Relaxed crystal structures

TlPd2TiO5 (P4mm), relaxed in r2SCAN:
{"group": "P4mm", "cell": {"a": 5.616, "c": 3.961}, "sites": [["Tl", "1a", 0, 0, 0], ["Pd", "2c", 0.5, 0, 0.5012], ["Ti", "1b", 0.5, 0.5, 0.2977], ["O", "1b", 0.5, 0.5, 0.868], ["O", "4d", 0.2524, 0.2524, 0.3919]]}

TlPd2TiO5 (Imma), relaxed in r2SCAN:
{"group": "Imma", "cell": {"a": 5.949, "b": 7.274, "c": 10.712}, "sites": [["Ti", "4a", 0, 0, 0], ["Pd", "4b", 0, 0, 0.5], ["Tl", "4c", 0.25, 0.25, 0.25], ["Pd", "4d", 0.25, 0.25, 0.75], ["O", "4e", 0, 0.25, 0.0499], ["O", "16j", 0.247, 0.0502, 0.8785]]}

TlPd2TiO5 (Imma), relaxed in r2SCAN:
{"group": "Imma", "cell": {"a": 10.877, "b": 7.26, "c": 5.808}, "sites": [["Ti", "4a", 0, 0, 0], ["Pd", "4b", 0, 0, 0.5], ["Tl", "4c", 0.25, 0.25, 0.25], ["Pd", "4d", 0.25, 0.25, 0.75], ["O", "4e", 0, 0.25, 0.0827], ["O", "16j", 0.1247, 0.047, 0.7523]]}

TlPd2TiO5 (P-3m1), relaxed in r2SCAN:
{"group": "P-3m1", "cell": {"a": 6.013, "c": 18.813}, "sites": [["Ti", "1a", 0, 0, 0], ["Ti", "3e", 0.5, 0, 0], ["O", "6i", 0.1664, 0.8336, 0.0505], ["O", "2d", "2/3", "1/3", 0.0502], ["Tl", "2c", 0, 0, 0.2098], ["Pd", "2d", "1/3", "2/3", 0.3403], ["Pd", "6i", 0.8322, 0.1678, 0.3424], ["O", "6i", 0.5009, 0.4991, 0.2871], ["O", "6i", 0.1682, 0.8318, 0.397], ["Tl", "2d", "2/3", "1/3", 0.487]]}

TlPd2O3 (R-3m), relaxed in r2SCAN:
{"group": "R-3m", "cell": {"a": 6.102, "c": 17.621}, "sites": [["Pd", "3a", 0, 0, 0], ["Pd", "9e", 0.5, 0, 0], ["Tl", "6c", 0, 0, 0.1862], ["O", "18h", 0.1667, 0.8333, 0.0573]]}

TlPd2TiO5 (P3m1), relaxed in r2SCAN:
{"group": "P3m1", "cell": {"a": 6.97, "c": 16.617}, "sites": [["Tl", "1a", 0, 0, 0], ["Pd", "3d", 0.5002, 0.4998, -0.0035], ["O", "3d", 0.8089, 0.1911, 0.0393], ["O", "3d", 0.1917, 0.8083, 0.9515], ["Tl", "1b", "1/3", "2/3", 0.1706], ["Pd", "3d", 0.8319, 0.1681, 0.1594], ["O", "1a", 0, 0, 0.1376], ["O", "1c", "2/3", "1/3", 0.1837], ["Tl", "1c", "2/3", "1/3", 0.3288], ["Pd", "3d", 0.1668, 0.8332, 0.3176], ["O", "3d", 0.4708, 0.5292, 0.3628], ["O", "3d", 0.8558, 0.1442, 0.2775], ["Tl", "1a", 0, 0, 0.532], ["Ti", "3d", 0.4982, 0.5018, 0.4811], ["O", "3d", 0.2093, 0.7907, 0.5182], ["O", "3d", 0.7961, 0.2039, 0.467], ["Tl", "1b", "1/3", "2/3", 0.6346], ["Pd", "3d", 0.8298, 0.1702, 0.667], ["O", "3d", 0.5283, 0.4717, 0.6196], ["O", "3d", 0.1469, 0.8531, 0.7185], ["Tl", "1c", "2/3", "1/3", 0.7954], ["Ti", "3d", 0.1638, 0.8362, 0.8323], ["O", "1b", "1/3", "2/3", 0.8212], ["O", "3d", 0.8653, 0.1347, 0.8491]]}

TlPd2TiO5 (Cmmm), relaxed in r2SCAN:
{"group": "Cmmm", "cell": {"a": 7.319, "b": 10.485, "c": 6.009}, "sites": [["Ti", "4e", 0.25, 0.25, 0], ["Pd", "4f", 0.25, 0.25, 0.5], ["Tl", "4k", 0, 0, 0.265], ["Pd", "4l", 0, 0.5, 0.2566], ["O", "4i", 0, 0.1812, 0], ["O", "16r", 0.1976, 0.37, 0.2443]]}

TlPd2TiO5 (Pmmm), relaxed in r2SCAN:
{"group": "Pmmm", "cell": {"a": 5.991, "b": 7.331, "c": 10.525}, "sites": [["Tl", "2i", 0.2288, 0, 0], ["Tl", "2l", 0.2436, 0.5, 0.5], ["Pd", "2j", 0.2498, 0, 0.5], ["Pd", "2k", 0.2374, 0.5, 0], ["Pd", "4u", 0, 0.2473, 0.2499], ["Ti", "4v", 0.5, 0.2526, 0.2451], ["O", "2s", 0.5, 0, 0.1585], ["O", "2t", 0.5, 0.5, 0.2934], ["O", "8A", 0.249, 0.2978, 0.1266], ["O", "8A", 0.2623, 0.1915, 0.3659]]}

TlPd2TiO5 (Cmmm), relaxed in r2SCAN:
{"group": "Cmmm", "cell": {"a": 7.332, "b": 10.374, "c": 12.181}, "sites": [["Ti", "8m", 0.25, 0.25, 0.1274], ["Pd", "8m", 0.25, 0.25, 0.3729], ["Tl", "2a", 0, 0, 0], ["Tl", "4k", 0, 0, 0.2664], ["Tl", "2d", 0, 0, 0.5], ["Pd", "2b", 0.5, 0, 0], ["Pd", "4l", 0, 0.5, 0.2513], ["Pd", "2c", 0.5, 0, 0.5], ["O", "8n", 0, 0.1734, 0.1232], ["O", "8p", 0.1994, 0.3686, 0], ["O", "16r", 0.1913, 0.3668, 0.2442], ["O", "8q", 0.2037, 0.3701, 0.5]]}

TlPd2TiO5 (Pmma), relaxed in r2SCAN:
{"group": "Pmma", "cell": {"a": 7.254, "b": 5.44, "c": 5.806}, "sites": [["Ti", "2a", 0, 0, 0], ["Pd", "2c", 0, 0, 0.5], ["O", "2e", 0.25, 0, 0.0827], ["Tl", "2f", 0.25, 0.5, 0.2471], ["Pd", "2f", 0.25, 0.5, 0.7406], ["O", "8l", 0.047, 0.2496, 0.7516]]}

TlPd2TiO5 (Cmmm), relaxed in r2SCAN:
{"group": "Cmmm", "cell": {"a": 5.987, "b": 21.106, "c": 7.321}, "sites": [["Tl", "4g", 0.2281, 0, 0], ["Pd", "4h", 0.2357, 0, 0.5], ["Tl", "4f", 0.25, 0.25, 0.5], ["Pd", "4e", 0.25, 0.25, 0], ["Pd", "8n", 0, 0.1252, 0.2474], ["Ti", "8n", 0, 0.3781, 0.2524], ["O", "4i", 0, 0.4218, 0], ["O", "4j", 0, 0.3571, 0.5], ["O", "16r", 0.2469, 0.063, 0.2967], ["O", "16r", 0.2641, 0.1827, 0.191]]}

PbPd2TiO5 (Pmma), relaxed in r2SCAN:
{"group": "Pmma", "cell": {"a": 7.311, "b": 5.388, "c": 5.87}, "sites": [["Ti", "2a", 0, 0, 0], ["Pd", "2c", 0, 0, 0.5], ["O", "2e", 0.25, 0, 0.0871], ["Pb", "2f", 0.25, 0.5, 0.2489], ["Pd", "2f", 0.25, 0.5, 0.7439], ["O", "8l", 0.0452, 0.2496, 0.7546]]}

PbPd2TiO5 (Cmmm), relaxed in r2SCAN:
{"group": "Cmmm", "cell": {"a": 7.355, "b": 10.316, "c": 6.202}, "sites": [["Pb", "4k", 0, 0, 0.2426], ["Pd", "4e", 0.25, 0.25, 0], ["Pd", "4l", 0, 0.5, 0.2462], ["Ti", "4f", 0.25, 0.25, 0.5], ["O", "4j", 0, 0.1715, 0.5], ["O", "16r", 0.1975, 0.3675, 0.2586]]}

TlPd2TiO5 (P21/c), relaxed in r2SCAN:
{"group": "P2_1/c", "cell": {"a": 5.443, "b": 11.63, "c": 7.277, "beta": 90.01}, "sites": [["Tl", "4e", 0.0376, 0.1237, 0.4964], ["Pd", "4e", 0, 0.6275, 0.5011], ["Pd", "4e", 0.4996, 0.5004, 0.3025], ["Ti", "4e", 0.4906, 0.7481, 0.7557], ["O", "4e", 0.2479, 0.1271, 0.7976], ["O", "4e", 0.2488, 0.1279, 0.1997], ["O", "4e", 0.2509, 0.6291, 0.7024], ["O", "4e", 0.2506, 0.6301, 0.2993], ["O", "4e", 0.4757, 0.2048, 0.4979]]}

PbPd2TiO5 (P21/c), relaxed in r2SCAN:
{"group": "P2_1/c", "cell": {"a": 5.438, "b": 11.73, "c": 7.359, "beta": 90.09}, "sites": [["Pb", "4e", 0.0447, 0.1354, 0.4778], ["Pd", "4e", 0.0009, 0.6267, 0.5092], ["Pd", "4e", 0.498, 0.5024, 0.3053], ["Ti", "4e", 0.4901, 0.7426, 0.7704], ["O", "4e", 0.2491, 0.1258, 0.7901], ["O", "4e", 0.2509, 0.1306, 0.1912], ["O", "4e", 0.2537, 0.6269, 0.7084], ["O", "4e", 0.2511, 0.6333, 0.3064], ["O", "4e", 0.4738, 0.2029, 0.4884]]}

PbPd2TiO5 (Cmmm), relaxed in r2SCAN:
{"group": "Cmmm", "cell": {"a": 7.326, "b": 11.764, "c": 5.414}, "sites": [["Pb", "4i", 0, 0.1368, 0], ["Pd", "4i", 0, 0.3738, 0], ["Pd", "4h", 0.3027, 0, 0.5], ["Ti", "4f", 0.25, 0.25, 0.5], ["O", "4j", 0, 0.2048, 0.5], ["O", "16r", 0.2969, 0.1288, 0.2498]]}
